Relaxed structures: P63/mmc Ti(0001) on C2/c ZrMo2O8(20-1)

7 cells of Ti(0001) on 1 of ZrMo2O8(20-1), with [41-50] along [1-12]; the film is strained by +1.3% and −2.5% in the plane and +0.3% along its normal. The learned potential PET-MAD placed the film on the substrate, for up to three pairs of terminations. DFT then relaxed up to 6 Å on each side of the interface, with the rest of the substrate held and the rest of the film rigid, and the same atoms of each slab alone.

The interface (Mo14O56Ti35Zr7), relaxed in r2SCAN+rVV10:
112
Lattice="7.6354 0 0 -3.5977 6.7347 0 0 0 43.2" pbc="T T F"
O 0.929 1.634 6.868
O 3.979 4.65 7.416
O 0.951 5.08 7.678
O 6.562 0.326 8.155
Mo 2.72 5.354 8.332
Mo 0.837 1.684 8.544
Zr -0.742 5.107 8.765
O -0.652 3.045 8.877
O 2.068 2.796 8.966
O -2.042 6.686 9.112
O 3.27 5.142 10.052
O 0.58 5.867 10.072
O -0.061 1.362 10.545
O 4.703 1.836 10.484
O -1.761 4.481 10.542
Mo 6.156 2.631 10.792
Zr -3.094 6.199 11.275
Mo 0.744 6.066 11.866
O 2.475 0.007 11.954
O 2.492 6.571 12.16
O 0.6 4.526 12.494
O -1.344 2.558 12.56
O 4.366 4.685 12.732
O 2.455 2.802 13.241
O 0.554 0.717 13.284
O 4.185 0.552 13.435
Mo 2.316 1.175 13.669
Zr 6.149 1.076 14.083
Mo 4.445 4.477 14.496
O 3.015 5.831 14.731
O 4.871 2.706 14.881
O -1.821 5.365 14.925
O 2.537 1.204 15.433
O -0.185 1.964 15.497
O 5.116 0.462 16.048
O 0.575 4.537 16.005
O 3.375 4.071 16.199
Mo 1.944 5.426 16.433
Zr 3.838 2.092 16.847
Mo 0.036 1.992 17.261
O 5.803 2.616 17.495
O 1.798 2.451 17.646
O -0.103 0.366 17.689
O 2.024 5.217 18.197
O 3.668 0.526 18.261
O 3.893 3.292 18.813
O -1.841 5.377 18.769
O -0.111 3.127 18.963
Mo -1.98 3.751 19.198
Zr 1.853 3.651 19.611
Mo 3.747 0.317 20.025
O 2.317 1.672 20.259
O 0.575 5.282 20.41
O 5.116 1.206 20.453
O -1.723 3.743 20.951
O 3.193 4.606 20.996
O 0.908 3.197 21.547
O 0.019 0.453 21.671
O -0.747 6.692 21.952
Mo 1.371 1.337 22.082
Zr -0.353 4.636 22.234
Mo 3.282 4.617 22.75
O -2.526 4.891 23.047
O 1.661 5.507 23.111
O 3.049 2.972 23.172
O 6.091 1.815 23.547
O 1.294 0.902 24.066
O -0.393 4.322 24.339
Mo 5.584 0.382 24.529
Mo -0.007 2.321 24.717
O 3.445 5.682 24.842
Zr -1.925 5.761 24.833
O 0.199 6.541 25.368
O 1.777 3.104 25.762
Ti 0.484 4.613 26.123
O 5.093 4.068 26.183
Ti 3.331 6.7 26.643
O -2.326 6.724 26.677
Ti 6.107 2.479 26.816
Ti 3.291 3.801 26.814
O 1.99 5.4 27.121
Ti 4.198 0.553 27.157
Ti 1.308 1.86 27.162
Ti -1.622 5.139 27.692
Ti 2.065 5.262 29.096
Ti 2.786 2.462 29.345
Ti 5.505 1.548 29.357
Ti 0.038 3.333 29.398
Ti 0.483 0.514 29.564
Ti 4.755 4.367 29.595
Ti -0.389 6.454 29.674
Ti 2.094 0.96 31.745
Ti -0.601 1.922 31.745
Ti 4.339 2.884 31.745
Ti 1.643 3.846 31.745
Ti -1.052 4.808 31.745
Ti 3.888 5.77 31.745
Ti 1.192 6.732 31.745
Ti 0.438 0.547 34.106
Ti 5.378 1.509 34.106
Ti 2.682 2.471 34.106
Ti -0.013 3.433 34.106
Ti 4.927 4.395 34.106
Ti 2.231 5.357 34.106
Ti -0.464 6.32 34.106
Ti 2.088 0.931 36.286
Ti -0.607 1.893 36.286
Ti 4.333 2.855 36.286
Ti 1.637 3.817 36.286
Ti -1.058 4.779 36.286
Ti 3.881 5.741 36.286
Ti 1.186 6.704 36.286

The strained slab of P63/mmc Ti(0001) alone (Ti35), relaxed in r2SCAN+rVV10:
35
Lattice="7.6354 0 0 -3.5977 6.7347 0 0 0 22.4" pbc="T T F"
Ti 4.437 0.391 6.675
Ti 1.744 1.351 6.67
Ti -0.952 2.316 6.671
Ti 3.989 3.278 6.668
Ti 1.293 4.241 6.673
Ti -1.404 5.2 6.67
Ti 3.537 6.164 6.673
Ti 0.097 0.96 8.832
Ti 5.037 1.923 8.832
Ti 2.343 2.881 8.83
Ti -0.354 3.846 8.832
Ti 4.585 4.806 8.832
Ti 1.891 5.77 8.834
Ti -0.808 6.729 8.833
Ti 4.446 0.417 11.201
Ti 1.75 1.379 11.201
Ti -0.945 2.341 11.201
Ti 3.995 3.303 11.201
Ti 1.299 4.266 11.201
Ti -1.397 5.228 11.201
Ti 3.543 6.19 11.201
Ti 2.789 0.004 13.562
Ti 0.093 0.966 13.562
Ti 5.033 1.929 13.562
Ti 2.338 2.891 13.562
Ti -0.358 3.853 13.562
Ti 4.582 4.815 13.562
Ti 1.887 5.777 13.562
Ti 4.439 0.388 15.742
Ti 1.744 1.35 15.742
Ti -0.952 2.313 15.742
Ti 3.988 3.275 15.742
Ti 1.293 4.237 15.742
Ti -1.403 5.199 15.742
Ti 3.537 6.161 15.742
